Relaxed structures from a DFT study of the aqueous oxidation of the Si-As bond of SiH2(OH)-AsH2 (a cluster model of arsenic-doped silicon) by peracetic acid; 3 further explicit waters, multistep oxidation

They can include metastable forms and fragments. Learned potentials proposed many of the starting structures.

The reactants' complex (1 As, 2 C, 15 H, 7 O and 1 Si atoms, singlet), relaxed in B3LYP-D4 in a continuum of water:
26
pbc="F F F"
O -1.305 -0.159 0.538
Si -1.514 1.28 1.335
As 0.001 1.261 3.16
O 2.284 -1.867 1.165
O 2.145 -0.496 0.781
C 1.732 -0.333 -0.495
C 1.668 1.12 -0.851
O 1.471 -1.263 -1.232
O -0.219 -2.34 1.721
O -2.3 -0.372 -1.9
O -0.11 -0.797 -3.47
H -1.692 -0.271 -0.381
H -1.305 2.407 0.389
H -2.896 1.383 1.879
H -0.574 2.571 3.696
H 1.104 1.962 2.379
H 1.331 -2.102 1.434
H 2.497 1.335 -1.543
H 0.722 1.311 -1.377
H 1.752 1.762 0.034
H -0.664 -1.565 1.289
H -0.408 -2.242 2.667
H -1.547 -0.534 -2.526
H -2.898 -1.126 -2.016
H 0.547 -0.934 -2.751
H 0.179 0.009 -3.924

The products' complex (1 As, 2 C, 15 H, 7 O and 1 Si atoms, singlet), relaxed in B3LYP-D4 in a continuum of water:
26
pbc="F F F"
O -2.226 0.67 1.863
Si -2.84 0.898 0.358
As -1.798 -1.792 -0.983
O -2.014 0.048 -0.791
O 1.435 -1.085 0.582
C 1.99 -1.443 -0.458
C 2.796 -2.706 -0.557
O 1.912 -0.771 -1.586
O 0.7 3.159 0.143
O 0.286 1.202 -1.75
O 0.444 1.073 1.901
H -1.251 0.831 1.973
H -4.248 0.452 0.426
H -2.725 2.313 -0.064
H -3.288 -2.127 -0.847
H -1.547 -2.085 0.497
H -0.576 0.822 -1.457
H 2.215 -3.443 -1.135
H 3.005 -3.111 0.44
H 3.733 -2.522 -1.104
H -0.084 3.725 0.218
H 0.611 2.501 0.874
H 0.452 1.952 -1.127
H 1.281 0.042 -1.549
H 0.824 0.322 1.382
H 0.913 1.075 2.749

An intermediate (1 As, 2 C, 15 H, 7 O and 1 Si atoms, singlet), relaxed in B3LYP-D4 in a continuum of water:
26
pbc="F F F"
O 0.525 1.189 -2.047
Si 1.018 -0.3 -1.303
As -1.247 -0.618 -0.385
O -2.465 -0.112 -1.602
O 0.472 -1.356 1.536
C 1.243 -2.093 0.89
C 1.966 -3.245 1.53
O 1.466 -1.91 -0.373
O 0.387 1.438 2.162
O -0.401 2.93 -0.095
O -2.961 2.455 -0.904
H -3.129 3.077 -1.628
H 2.02 0.387 -0.466
H 1.271 -1.081 -2.531
H -1.699 -2.023 -0.125
H -1.657 0.171 0.818
H -2.692 0.844 -1.435
H 1.584 -3.438 2.54
H 1.871 -4.144 0.904
H 3.039 -2.995 1.586
H 0.452 0.485 1.944
H 1.284 1.69 2.431
H -0.153 2.433 0.718
H -0.02 2.394 -0.83
H -0.116 1.127 -2.772
H -2.059 2.694 -0.562

An intermediate (1 As, 2 C, 15 H, 7 O and 1 Si atoms, singlet), relaxed in B3LYP-D4 in a continuum of water:
26
pbc="F F F"
O 0.376 0.468 1.974
Si -0.382 -0.929 1.619
As 0.089 -1.391 -0.693
O 1.067 -2.869 -0.895
O -1.434 0.722 -0.467
C -1.075 1.94 -0.422
C -1.689 2.9 -1.417
O -0.233 2.375 0.418
O -3.337 -0.171 -2.187
O 3.23 -2.534 0.663
O 3.11 0.075 1.506
H 0.144 1.285 1.376
H 0.278 -2.018 2.367
H -1.848 -0.965 1.764
H -1.064 -1.723 -1.575
H 0.895 -0.316 -1.352
H 1.89 -2.794 -0.33
H -2.785 2.883 -1.31
H -1.458 2.558 -2.438
H -1.319 3.923 -1.276
H -2.658 0.2 -1.568
H -4 0.529 -2.272
H 3.177 -3.096 1.451
H 3.194 -1.605 1.007
H 2.188 0.303 1.76
H 3.641 0.251 2.297

A reactant or product on its own (1 As, 5 H, 2 O and 1 Si atoms, singlet), relaxed in B3LYP-D4 in a continuum of water:
9
pbc="F F F"
O 0.289 -1.732 0.074
Si 0.508 -0.294 0.863
O -0.661 0.807 0.534
As -1.086 1.641 -1.068
H -0.469 -2.286 0.32
H 1.825 0.176 0.381
H 0.474 -0.499 2.328
H 0.36 1.828 -1.542
H -1.24 0.359 -1.892
